Relaxed structures from a DFT study of SiI3 adsorbed on Si-terminated ZrSi2(021) (axes c < a < b)

They can include metastable forms and reference structures, such as a clean host or a free molecule. Learned potentials proposed many of the starting structures, and made any amorphous part.

A slab (I3Si37Zr18), relaxed in rev-vdW-DF2 with the first 30 atoms held:
58
Lattice="9.9472 0 0 -3.7619 9.2084 0 0 0 25" pbc="T T F"
Si 2.498 0.55 6
Si 4.559 3.619 6
Si 6.621 6.689 6
Si 7.399 1.712 6.352
Si -0.487 4.781 6.352
Si 1.575 7.851 6.352
Zr 9.669 0.187 7.045
Zr 1.783 3.256 7.045
Zr 3.845 6.326 7.045
Zr 4.782 1.242 7.301
Zr 6.844 4.311 7.301
Zr -1.041 7.381 7.301
Si -0.833 2.787 7.994
Si 1.229 5.856 7.994
Si 3.291 8.926 7.994
Si 2.007 0.879 8.345
Si 4.068 3.949 8.345
Si 6.13 7.018 8.345
Si 5.917 2.707 9.291
Si -1.969 5.777 9.291
Si 0.093 8.846 9.291
Si 8.756 0.8 9.642
Si 0.871 3.869 9.642
Si 2.932 6.939 9.642
Zr 3.141 2.345 10.335
Zr 5.202 5.414 10.335
Zr -2.683 8.484 10.335
Zr 6.14 0.33 10.591
Zr 8.202 3.4 10.591
Zr 0.316 6.469 10.591
Si 2.572 4.956 11.245
Si 0.508 1.892 11.255
Si 4.631 8.013 11.284
Si 5.416 3.046 11.649
Si -0.384 9.181 11.638
Si -2.462 6.096 11.673
Si 7.259 1.814 12.578
Si -0.631 4.867 12.604
Si 1.426 7.955 12.586
Si 2.3 2.969 12.985
Si 4.301 5.938 12.986
Si -3.582 9.09 12.984
Zr 4.628 1.382 13.634
Zr -1.211 7.519 13.623
Zr 6.64 4.405 13.663
Zr -0.358 2.458 13.847
Zr 1.707 5.551 13.819
Zr 3.72 8.625 13.914
Si 1.984 0.93 14.307
Si 6.023 7.045 14.354
Si 3.898 4.034 14.556
Si 7.063 1.964 14.921
Si 1.185 8.056 14.925
Si -0.71 4.958 14.973
Si -2.397 6.185 15.861
I 0.938 1.702 16.517
I 4.534 7.792 16.596
I -2.329 6.084 18.342

A slab (I3Si37Zr18), relaxed in rev-vdW-DF2 with the first 30 atoms held:
58
Lattice="9.9472 0 0 -3.7619 9.2084 0 0 0 25" pbc="T T F"
Si 2.498 0.55 6
Si 4.559 3.619 6
Si 6.621 6.689 6
Si 7.399 1.712 6.352
Si -0.487 4.781 6.352
Si 1.575 7.851 6.352
Zr 9.669 0.187 7.045
Zr 1.783 3.256 7.045
Zr 3.845 6.326 7.045
Zr 4.782 1.242 7.301
Zr 6.844 4.311 7.301
Zr -1.041 7.381 7.301
Si -0.833 2.787 7.994
Si 1.229 5.856 7.994
Si 3.291 8.926 7.994
Si 2.007 0.879 8.345
Si 4.068 3.949 8.345
Si 6.13 7.018 8.345
Si 5.917 2.707 9.291
Si -1.969 5.777 9.291
Si 0.093 8.846 9.291
Si 8.756 0.8 9.642
Si 0.871 3.869 9.642
Si 2.932 6.939 9.642
Zr 3.141 2.345 10.335
Zr 5.202 5.414 10.335
Zr -2.683 8.484 10.335
Zr 6.14 0.33 10.591
Zr 8.202 3.4 10.591
Zr 0.316 6.469 10.591
Si 0.51 1.882 11.266
Si 2.569 4.957 11.303
Si 4.637 8.038 11.258
Si -2.47 6.128 11.65
Si 5.41 3.029 11.652
Si -0.419 9.197 11.674
Si 7.226 1.819 12.583
Si -0.639 4.896 12.578
Si 1.401 7.958 12.596
Si 2.213 2.882 13.04
Si 4.344 6.083 12.981
Si -3.594 9.068 12.95
Zr 6.658 4.46 13.601
Zr 4.566 1.365 13.719
Zr -1.273 7.527 13.652
Zr -0.403 2.487 13.853
Zr 1.659 5.555 13.897
Zr 3.724 8.636 13.866
Si 4.003 4.077 14.258
Si 1.734 0.914 14.529
Si 5.969 7.188 14.532
Si 7.047 1.975 14.922
Si -0.89 5.023 14.904
Si 1.203 8.074 14.933
Si 4.028 4.142 16.563
I 4.07 1.614 16.985
I 1.869 5.154 17.351
I 5.904 5.086 17.888

A slab (I3Si37Zr18), relaxed in rev-vdW-DF2 with the first 30 atoms held:
58
Lattice="9.9472 0 0 -3.7619 9.2084 0 0 0 25" pbc="T T F"
Si 2.498 0.55 6
Si 4.559 3.619 6
Si 6.621 6.689 6
Si 7.399 1.712 6.352
Si -0.487 4.781 6.352
Si 1.575 7.851 6.352
Zr 9.669 0.187 7.045
Zr 1.783 3.256 7.045
Zr 3.845 6.326 7.045
Zr 4.782 1.242 7.301
Zr 6.844 4.311 7.301
Zr -1.041 7.381 7.301
Si -0.833 2.787 7.994
Si 1.229 5.856 7.994
Si 3.291 8.926 7.994
Si 2.007 0.879 8.345
Si 4.068 3.949 8.345
Si 6.13 7.018 8.345
Si 5.917 2.707 9.291
Si -1.969 5.777 9.291
Si 0.093 8.846 9.291
Si 8.756 0.8 9.642
Si 0.871 3.869 9.642
Si 2.932 6.939 9.642
Zr 3.141 2.345 10.335
Zr 5.202 5.414 10.335
Zr -2.683 8.484 10.335
Zr 6.14 0.33 10.591
Zr 8.202 3.4 10.591
Zr 0.316 6.469 10.591
Si 0.512 1.892 11.255
Si 2.566 4.949 11.255
Si 4.635 8.022 11.267
Si 5.401 3.067 11.673
Si -2.473 6.115 11.68
Si -0.435 9.187 11.673
Si 7.218 1.835 12.587
Si -0.659 4.897 12.585
Si 1.393 7.971 12.587
Si 2.222 2.962 12.915
Si 4.266 5.943 13.003
Si -3.526 9.152 13.004
Zr 4.542 1.403 13.64
Zr 6.629 4.434 13.741
Zr -1.236 7.534 13.741
Zr 3.724 8.635 13.783
Zr -0.404 2.493 13.858
Zr 1.664 5.57 13.857
Si 5.97 7.126 14.249
Si 1.875 1.122 14.514
Si 3.796 3.979 14.513
Si 7.022 1.896 14.928
Si -0.817 5.004 14.928
Si 1.263 8.13 14.927
Si 5.989 7.115 16.561
I 6.134 4.592 16.965
I -1.566 7.938 16.964
I 4.393 8.178 18.132

A slab (I3Si37Zr18), relaxed in rev-vdW-DF2 with the first 30 atoms held:
58
Lattice="9.9472 0 0 -3.7619 9.2084 0 0 0 25" pbc="T T F"
Si 2.498 0.55 6
Si 4.559 3.619 6
Si 6.621 6.689 6
Si 7.399 1.712 6.352
Si -0.487 4.781 6.352
Si 1.575 7.851 6.352
Zr 9.669 0.187 7.045
Zr 1.783 3.256 7.045
Zr 3.845 6.326 7.045
Zr 4.782 1.242 7.301
Zr 6.844 4.311 7.301
Zr -1.041 7.381 7.301
Si -0.833 2.787 7.994
Si 1.229 5.856 7.994
Si 3.291 8.926 7.994
Si 2.007 0.879 8.345
Si 4.068 3.949 8.345
Si 6.13 7.018 8.345
Si 5.917 2.707 9.291
Si -1.969 5.777 9.291
Si 0.093 8.846 9.291
Si 8.756 0.8 9.642
Si 0.871 3.869 9.642
Si 2.932 6.939 9.642
Zr 3.141 2.345 10.335
Zr 5.202 5.414 10.335
Zr -2.683 8.484 10.335
Zr 6.14 0.33 10.591
Zr 8.202 3.4 10.591
Zr 0.316 6.469 10.591
Si 0.507 1.887 11.305
Si 2.574 4.968 11.258
Si 4.633 8.021 11.266
Si 5.416 3.058 11.649
Si -2.48 6.128 11.674
Si -0.414 9.167 11.652
Si 7.247 1.826 12.579
Si -0.66 4.887 12.595
Si 1.403 7.958 12.583
Si 2.283 3.012 12.983
Si 4.292 5.999 12.951
Si -3.61 9.021 13.038
Zr 4.596 1.39 13.599
Zr 6.613 4.457 13.651
Zr -1.259 7.505 13.715
Zr -0.403 2.485 13.904
Zr 1.662 5.567 13.864
Zr 3.721 8.625 13.854
Si 1.942 1.005 14.259
Si 3.908 4.119 14.531
Si 5.86 7.053 14.528
Si 6.993 1.954 14.904
Si -0.859 5.009 14.931
Si 1.221 8.114 14.921
Si 1.975 1.067 16.564
I -1.748 7.749 16.992
I -0.19 2.091 17.329
I 3.846 2.013 17.895

A slab (I3Si37Zr18), relaxed in rev-vdW-DF2 with the first 30 atoms held:
58
Lattice="9.9472 0 0 -3.7619 9.2084 0 0 0 25" pbc="T T F"
Si 2.498 0.55 6
Si 4.559 3.619 6
Si 6.621 6.689 6
Si 7.399 1.712 6.352
Si -0.487 4.781 6.352
Si 1.575 7.851 6.352
Zr 9.669 0.187 7.045
Zr 1.783 3.256 7.045
Zr 3.845 6.326 7.045
Zr 4.782 1.242 7.301
Zr 6.844 4.311 7.301
Zr -1.041 7.381 7.301
Si -0.833 2.787 7.994
Si 1.229 5.856 7.994
Si 3.291 8.926 7.994
Si 2.007 0.879 8.345
Si 4.068 3.949 8.345
Si 6.13 7.018 8.345
Si 5.917 2.707 9.291
Si -1.969 5.777 9.291
Si 0.093 8.846 9.291
Si 8.756 0.8 9.642
Si 0.871 3.869 9.642
Si 2.932 6.939 9.642
Zr 3.141 2.345 10.335
Zr 5.202 5.414 10.335
Zr -2.683 8.484 10.335
Zr 6.14 0.33 10.591
Zr 8.202 3.4 10.591
Zr 0.316 6.469 10.591
Si 0.512 1.883 11.267
Si 2.574 4.961 11.255
Si 4.628 8.018 11.255
Si 5.389 3.049 11.673
Si -2.484 6.135 11.672
Si -0.411 9.186 11.679
Si 7.217 1.832 12.587
Si -0.666 4.904 12.588
Si 1.401 7.967 12.585
Si 4.284 6.031 12.915
Si 2.298 3.013 13.003
Si -3.621 9.012 13.003
Zr 6.605 4.472 13.64
Zr 4.589 1.395 13.739
Zr -1.255 7.502 13.738
Zr -0.398 2.495 13.783
Zr 1.66 5.562 13.858
Zr 3.725 8.638 13.857
Si 1.85 0.985 14.245
Si 3.938 4.19 14.514
Si 5.856 7.049 14.513
Si 7.089 1.99 14.928
Si -0.861 4.963 14.929
Si 1.246 8.072 14.93
Si 1.863 0.978 16.557
I 4.252 1.796 16.97
I -1.76 7.665 16.973
I 0.268 2.053 18.119
